Relaxed structures: amorphous Si45Ta45Ti10 oxynitride with 34% N

A learned potential made each cell by melting and quenching, and set its density. DFT then relaxed only the atoms.

A cell of the glass (N18O35Si13Ta12Ti3), relaxed in r2SCAN:
81
Lattice="10.4699 0 0 0 10.4699 0 0 0 10.4699" pbc="T T T"
O 10.017 2.828 0.148
O 7.631 7.477 0.102
Ta 4.037 3.337 0.301
Ti 0.826 1.612 0.645
N 3.196 9.336 0.556
O 4.894 1.429 0.678
Ti 5.079 10.226 0.831
N 2.394 2.501 1.159
O 10.181 5.109 1.339
O 6.303 5.492 1.316
N 6.934 9.775 1.442
O 1.271 7.867 1.948
Si 2.16 9.23 1.867
O 0.928 0.021 2.088
N 4.268 4.039 2.287
Si 5.424 5.292 2.673
O 8.28 3.309 2.821
O 5.134 0.023 3.023
Ti 9.82 4.367 2.998
Ta 2.741 3.061 3.142
O 9.001 10.393 3.105
O 0.855 3.302 3.171
O 5.032 6.795 3.225
O 2.872 9.449 3.314
Ta 7.102 10.149 3.317
Si 0.744 7.394 3.428
N 10.017 6.248 3.632
Si 0.05 10.275 3.553
O 3.3 1.486 4.052
O 0.282 8.797 4.13
Si 3.901 10.42 4.095
N 6.322 4.984 4.16
O 2.104 6.915 4.225
O 6.718 8.576 4.203
N 7.172 1.301 4.584
Ta 7.51 3.485 4.58
O 0.493 0.859 4.699
O 2.757 4.245 4.766
Ta 6.036 6.871 4.937
N 9.109 4.301 5.026
Si 9.477 5.957 5.235
O 4.273 9.803 5.558
Ta 2.514 5.842 5.679
N 8.041 6.804 5.707
O 4.336 6.608 5.842
N 0.435 6.101 6.219
Si 0.343 1 6.323
Ta 7.497 1.124 6.444
O 8.105 9.698 6.609
O 9.387 1.64 6.715
N 6.924 3.036 6.669
O 6.29 8.046 6.942
Si 7.999 8.067 6.862
O 1.65 1.7 7.008
O 0.358 9.98 6.992
O 4.424 4.373 7.296
N 5.723 0.811 7.466
Ta 4.872 9.519 7.46
O 2.393 6.048 7.66
Ta 5.397 2.826 7.853
N 9.337 7.764 7.983
Ta 0.471 6.546 8.115
N 3.218 10.194 8.313
Si 2.325 1.184 8.438
Ta 4.273 5.907 8.596
N 4.062 7.88 8.603
Ta 10.304 9.455 8.721
O 3.394 2.34 8.902
O 6.107 5.969 9.128
N 1.25 8.198 9.136
O 0.086 5.044 9.161
Si 2.88 8.836 9.368
N 1.012 0.697 9.502
O 5.742 3.238 9.612
O 5.998 9.515 9.64
O 8.749 9.773 9.828
O 8.202 4.844 10.137
N 3.565 5.043 10.086
Si 9.729 4.425 10.436
Si 7.065 5.95 10.424
Si 7.39 9.084 10.44

A cell of the glass (N19O36Si13Ta13Ti3), relaxed in r2SCAN:
84
Lattice="10.5967 0 0 0 10.5967 0 0 0 10.5967" pbc="T T T"
O 7.638 6.548 0.136
N 8.54 9.819 0.055
Si 6.378 7.543 0.393
N 4.986 6.601 0.539
Ta 4.411 4.609 0.574
Si 9.033 6.117 0.839
O 0.625 1.748 0.906
O 1.604 6.938 0.947
O 7.761 2.755 0.997
Ti 3.47 7.333 1.351
O 3.335 3.208 1.627
Ti 8.63 9.063 1.744
O 6.546 0.573 1.755
N 9.685 7.386 1.844
O 8.714 4.878 1.888
N 6.771 8.439 1.876
O 1.376 9.988 2.211
Si 7.616 3.725 2.269
Si 0.645 6.803 2.271
O 6.192 4.581 2.413
N 3.574 5.639 2.534
N 3.832 8.776 2.472
Ta 0.325 0.894 2.596
O 0.744 5.213 2.63
N 9.114 0.22 2.685
Ta 2.37 4.214 2.91
Si 7.543 0.856 3.078
O 1.418 7.659 3.374
Ta 5.542 9.04 3.427
O 0.6 2.531 3.54
N 7.474 2.545 3.593
Ta 2.317 9.304 3.866
Ta 5.909 5.603 4.07
N 6.962 10.253 4.199
O 1.226 0.34 4.416
O 5.621 7.455 4.429
N 4.052 9.978 4.707
N 2.51 3.562 4.782
N 7.652 5.369 4.752
Ti 1.29 2.079 5.342
N 5.115 4.392 5.346
Ta 6.648 2.928 5.465
O 0.197 6.42 5.514
O 1.948 8.486 5.621
O 2.903 6.026 5.73
Si 3.426 4.477 5.886
Ta 8.964 6.327 5.896
O 8.325 8.069 5.924
O 7.879 1.244 6.009
O 5.307 1.752 6.063
Si 1.661 6.995 6.196
Ta 7.599 9.907 6.184
O 2.601 1.295 6.348
Ta 4.167 0.227 6.412
O 10.406 2.202 6.601
O 7.713 3.411 6.852
O 5.949 9.821 6.877
O 3.148 3.979 7.399
O 9.053 5.669 7.602
Ta 8.88 1.869 7.666
N 8.761 10.353 7.741
N 1.454 6.958 7.865
O 3.552 9.935 7.997
O 0.662 4.356 8.305
Si 2.206 3.989 8.74
Si 9.789 4.803 8.868
N 8.78 3.441 9.146
O 10.295 0.954 9.225
O 1.982 2.454 9.24
Si 9.491 10.047 9.249
N 7.114 1.387 9.336
O 10.594 8.861 9.309
Ta 1.06 7.351 9.579
Si 3.326 9.834 9.605
O 6.284 8.7 9.844
O 1.999 0.046 10.039
Si 1.12 1.366 10.012
Si 7.352 2.954 10.016
N 3.054 4.816 9.953
N 10.131 5.924 10.112
O 2.917 8.307 10.061
O 5.928 3.815 10.199
O 4.588 10.54 10.351
Ta 6.524 10.562 10.495

A cell of the glass (N17O35Si12Ta13Ti2), relaxed in r2SCAN:
79
Lattice="10.3961 0 0 0 10.3961 0 0 0 10.3961" pbc="T T T"
N 5.756 4.963 0.036
O 3.704 6.697 0.136
Si 4.444 10.135 0.157
O 10.344 6.435 0.374
O 9.476 1.252 0.649
Ta 7.288 4.021 0.62
N 8.081 9.233 0.601
O 0.344 9.357 0.671
Si 4.968 6.153 0.983
O 3.106 10.347 0.981
O 6.197 7.232 1.107
O 5.566 9.676 1.223
Ti 1.18 7.434 1.316
Si 9.421 10.121 1.259
Si 6.79 8.679 1.596
O 1.92 5.86 1.977
O 7.96 4.386 2.301
O 4.487 5.626 2.429
O 2.551 8.396 2.504
O 1.787 1.541 2.786
O 9.369 10.076 2.853
N 0.223 7.725 2.957
Ta 2.847 10.344 2.951
Si 2.995 5.495 3.119
O 7.33 8.598 3.112
O 10.377 3.513 3.376
Si 1.416 2.834 3.705
N 4.529 0.186 3.794
N 2.739 3.948 3.761
Ta 8.964 4.733 4.034
Si 1.667 7.939 3.991
Ta 9.132 8.45 3.966
O 8.534 6.561 4.155
N 2.826 6.666 4.425
N 1.832 9.598 4.524
O 7.726 3.868 5.025
O 1.634 2.321 5.27
Ta 5.428 0.503 5.405
O 10.168 5.017 5.544
N 0.516 7.693 5.512
O 4.764 2.312 5.622
Ti 3.076 3.407 5.579
N 9.517 9.872 5.595
O 7.158 1.572 5.824
Si 0.78 9.377 5.84
O 4.842 4.73 5.872
Ta 3.784 6.354 6.138
O 5.277 7.629 6.051
O 6.874 9.552 6.105
Ta 6.299 3.482 6.377
N 2.375 4.818 6.546
Ta 0.868 6.052 6.618
O 4.507 10.157 6.844
Ta 8.396 0.402 6.872
O 7.006 5.227 7.198
O 1.431 9.695 7.273
N 2.748 7.176 7.528
Ta 5.668 8.71 7.534
O 9.188 1.961 7.725
N 6.085 2.768 8.033
O 10.334 5.987 8.238
O 4.978 6.823 8.411
N 6.93 0.073 8.54
N 7.307 7.883 8.568
N 9.44 9.776 8.577
Ta 6.762 6.022 8.805
Si 3.396 7.499 9.115
Ta 0.922 9.7 9.102
Si 6.246 1.56 9.167
N 1.297 1.156 9.293
O 4.349 8.996 9.28
Si 7.976 9.286 9.302
Ta 10.116 2.049 9.433
Si 9.972 5.338 9.682
O 4.84 1.124 9.843
O 0.239 3.85 9.807
N 8.29 5.049 9.762
O 1.974 8.147 9.77
O 7.156 2.222 10.394

A cell of the glass (N18O35Si13Ta12Ti3), relaxed in r2SCAN:
81
Lattice="10.4699 0 0 0 10.4699 0 0 0 10.4699" pbc="T T T"
O 5.384 9.557 0.07
Si 4.465 0.442 0.171
Ti 6.876 2.46 0.622
O 6.911 4.274 0.751
O 9.465 0.45 0.901
Si 7.654 5.693 0.979
O 9.257 5.481 1.402
O 7.927 8.898 1.367
O 6.946 0.832 1.532
O 3.922 0.587 1.688
Ta 0.705 5.298 1.683
O 1.802 3.681 1.833
Si 8.255 10.418 1.847
O 6.898 6.453 2.212
O 0.577 1.382 2.751
O 7.817 2.869 2.76
N 1.454 6.574 2.758
O 3.722 8.609 2.773
Si 1.272 2.793 3.088
Ta 4.535 0.023 3.383
O 0.799 9.304 3.403
O 0.043 3.883 3.459
N 8.798 10.413 3.462
Si 0.002 0.206 3.749
Ta 2.218 8.092 3.666
Si 7.068 6.638 3.798
O 6.209 9.747 3.812
O 4.879 1.777 3.883
Ta 8.673 3.712 4.07
O 7.955 7.913 4.213
O 2.327 2.53 4.287
O 8.003 5.407 4.304
Si 7.708 9.489 4.388
O 5.616 6.648 4.509
N 3.161 10.181 4.78
Ti 4.13 3.15 4.973
N 0.3 0.734 5.32
O 5.657 4.153 5.268
N 3.3 5.051 5.31
Si 4.903 5.592 5.538
N 2.637 7.651 5.63
O 0.504 5.912 5.678
N 8.763 2.91 5.831
Ta 2.281 1.121 6.037
O 7.826 9.86 5.958
Si 2.133 5.999 6.109
Si 3.439 9.102 6.147
Si 10.014 1.856 6.317
N 3.858 2.214 6.536
O 5.01 9.243 6.526
N 1.056 2.512 6.941
N 8.05 6.374 7.004
O 5.079 6.147 7.055
Ta 9.868 5.924 7.286
N 2.485 10.026 7.253
Ta 6.657 9.888 7.429
N 6.197 1.228 7.639
O 9.234 1.33 7.664
N 1.81 5.61 7.814
Ti 8.134 3.129 7.909
N 6.444 4.027 8.236
N 9.689 4.241 8.187
Ta 6.651 6.147 8.176
Ta 5.035 2.63 8.283
O 6.198 8.123 8.393
Ta 1.316 3.525 8.518
O 10.381 7.191 8.632
O 3.144 3.256 8.82
Si 2.157 9.67 8.88
Si 1.44 6.728 9.05
N 8.006 9.858 9.078
O 2.347 8.068 9.208
O 0.613 10.059 9.195
Ta 9.638 0.758 9.531
O 3.155 0.13 9.734
O 0.443 2.287 9.676
O 8.168 2.266 9.741
N 7.358 6.617 10.05
N 5.248 1.909 10.158
Ta 7.019 8.628 10.176
O 1.323 5.793 10.406

A cell of the glass (N18O33Si12Ta12Ti3), relaxed in r2SCAN:
78
Lattice="10.3337 0 0 0 10.3337 0 0 0 10.3337" pbc="T T T"
Si 4.106 5.299 0.313
O 4.556 6.826 0.39
O 4.311 0.828 0.497
Si 1.571 3.773 0.947
O 5.23 4.335 1.004
O 2.682 4.972 0.979
O 9.982 7.088 1.073
O 6.586 1.8 1.288
Ta 6.937 3.69 1.421
Ta 10.12 8.91 1.461
O 5.562 8.979 1.454
O 0.195 4.317 1.616
O 2.141 2.539 1.855
Ta 5.46 0.401 2.024
N 7.772 5.487 2.118
Ti 9.722 5.785 2.35
O 1.41 9.198 2.467
N 8.773 9.087 2.756
O 3.792 0.666 3.037
Si 2.757 1.938 3.222
N 6.979 3.433 3.437
O 0.8 6.303 3.508
N 6.685 0.522 3.698
Ti 7.202 5.329 3.821
O 3.616 3.061 4.017
N 1.557 1.209 4.212
O 5.576 6.354 4.249
Ta 1.758 9.571 4.245
Si 7.251 2.039 4.391
Ta 8.275 9.816 4.371
N 8.903 5.648 4.588
O 3.24 8.382 4.644
N 8.904 1.477 4.683
O 0.412 3.531 4.736
O 2.705 5.596 5.004
Si 0.192 1.95 5.084
Ta 0.712 5.349 5.165
N 0.072 9.544 5.187
Ta 4.077 6.766 5.312
Ti 4.611 3.344 5.509
N 7.926 8.191 5.67
N 6.269 2.441 5.779
Si 8.701 6.675 5.963
O 4.991 5.083 6.411
N 0.009 6.711 6.503
O 7.102 0.137 6.57
N 0.634 1.635 6.785
Ta 0.29 9.992 7.048
O 7.821 5.871 7.091
O 3.86 7.359 7.098
Si 7.402 8.974 7.085
N 3.768 3.038 7.156
N 1.284 4.563 7.21
N 1.911 9.278 7.296
Ta 6.556 1.815 7.677
Ta 1.866 2.815 7.927
Si 4.833 4.275 7.857
Si 0.662 5.988 7.949
O 6.301 8.307 8.019
O 8.854 9.29 8.002
Si 2.859 8.138 8.134
N 6.393 3.729 8.322
O 5.158 0.894 8.405
O 1.782 6.982 8.662
O 2.599 1.181 8.821
O 8.081 1.315 8.76
Ta 7.852 5.2 8.908
O 9.729 5.658 8.937
O 4.015 4.948 9.054
N 3.903 8.983 9.244
Si 3.882 0.384 9.347
Si 8.501 10.211 9.454
O 1.38 3.328 9.724
O 6.915 6.529 9.738
Ta 5.699 8.187 9.935
O 7.189 9.509 10.066
O 8.149 3.881 10.316
N 9.897 10.053 10.321

A cell of the glass (N18O35Si13Ta12Ti3), relaxed in r2SCAN:
81
Lattice="10.4699 0 0 0 10.4699 0 0 0 10.4699" pbc="T T T"
N 10.073 7.485 0.214
O 6.353 4.858 0.416
O 2.321 6.015 0.546
Si 8.704 8.496 0.544
N 9.099 10.242 0.491
O 6.882 2.355 0.612
Ti 4.108 5.457 0.906
Si 3.229 2.351 1.14
Ta 0.387 5.789 1.217
N 4.644 1.489 1.504
O 3.637 3.897 1.599
Ta 7.663 3.906 1.616
O 8.985 5.228 1.58
O 8.989 2.392 1.814
Ti 5.507 10.406 1.773
O 1.909 1.858 1.912
Si 8.795 0.719 1.951
O 0.728 4.083 1.99
O 8.167 8.078 2.021
O 4.849 6.586 2.152
O 4.357 9.162 2.43
N 7.319 0.035 2.615
O 1.007 6.64 2.834
Ta 0.498 2.533 3.133
N 10.053 0.695 3.165
O 6.701 4.17 3.188
Si 4.77 7.804 3.219
Si 7.633 8.948 3.309
O 6.268 8.186 3.845
O 1.103 9.001 3.878
O 9.674 3.631 4.128
Si 10.293 9.948 4.319
N 3.62 7.391 4.434
Ta 1.651 7.291 4.483
N 8.852 8.962 4.538
O 1.626 2.726 4.696
O 3.938 4.226 4.756
Ti 5.721 4.456 4.821
O 8.824 5.902 5.208
N 1.055 5.34 5.267
Si 9.905 4.63 5.374
O 5.662 6.054 5.666
O 0.296 0.091 5.761
O 6.181 3.049 5.926
Ta 2.386 4.099 5.886
Ta 9.01 7.565 6.021
O 0.389 7.836 6.003
Ta 4.243 7.256 6.444
O 2.767 8.613 6.483
N 9.63 3.886 6.87
O 3.878 2.733 7.105
N 3.18 5.818 7.051
O 7.432 8.091 7.087
Ta 1.386 9.805 7.141
Si 5.513 2.496 7.285
N 2.18 0.811 7.8
O 5.084 8.375 7.803
O 5.571 0.937 7.888
N 1.744 3.688 7.945
N 9.424 6.926 7.993
Si 2.751 2.289 8.31
O 8.046 0.148 8.438
O 6.864 5.851 8.426
Si 7.818 7.153 8.456
Ta 10.061 3.568 8.597
N 0.048 9.448 8.624
Ta 6.411 9.591 8.631
N 6.004 3.239 8.697
O 1.568 7.249 8.709
Ta 2.344 5.509 8.895
Si 0.042 7.756 9.04
O 10.034 1.719 9.104
Si 9.458 0.192 9.295
Si 6.863 4.517 9.332
O 4.125 5.368 9.518
O 8.428 4.078 9.609
N 7.526 8.234 9.728
O 0.528 4.934 9.766
N 3.44 2.278 9.879
Ta 5.45 1.75 10.024
N 5.744 10.257 10.286
